Relaxed crystal structures

LaNbO4 (P21/c), relaxed in r2SCAN:
{"group": "P2_1/c", "cell": {"a": 7.142, "b": 7.374, "c": 7.346, "beta": 117.59}, "sites": [["La", "4e", 0.1682, 0.1482, 0.2946], ["Nb", "4e", 0.3187, 0.6882, 0.2144], ["O", "4e", 0.0767, 0.6623, 0.588], ["O", "4e", 0.1805, 0.0145, 0.7276], ["O", "4e", 0.3451, 0.6497, -0.0309], ["O", "4e", 0.3801, 0.19, 0.1258]]}
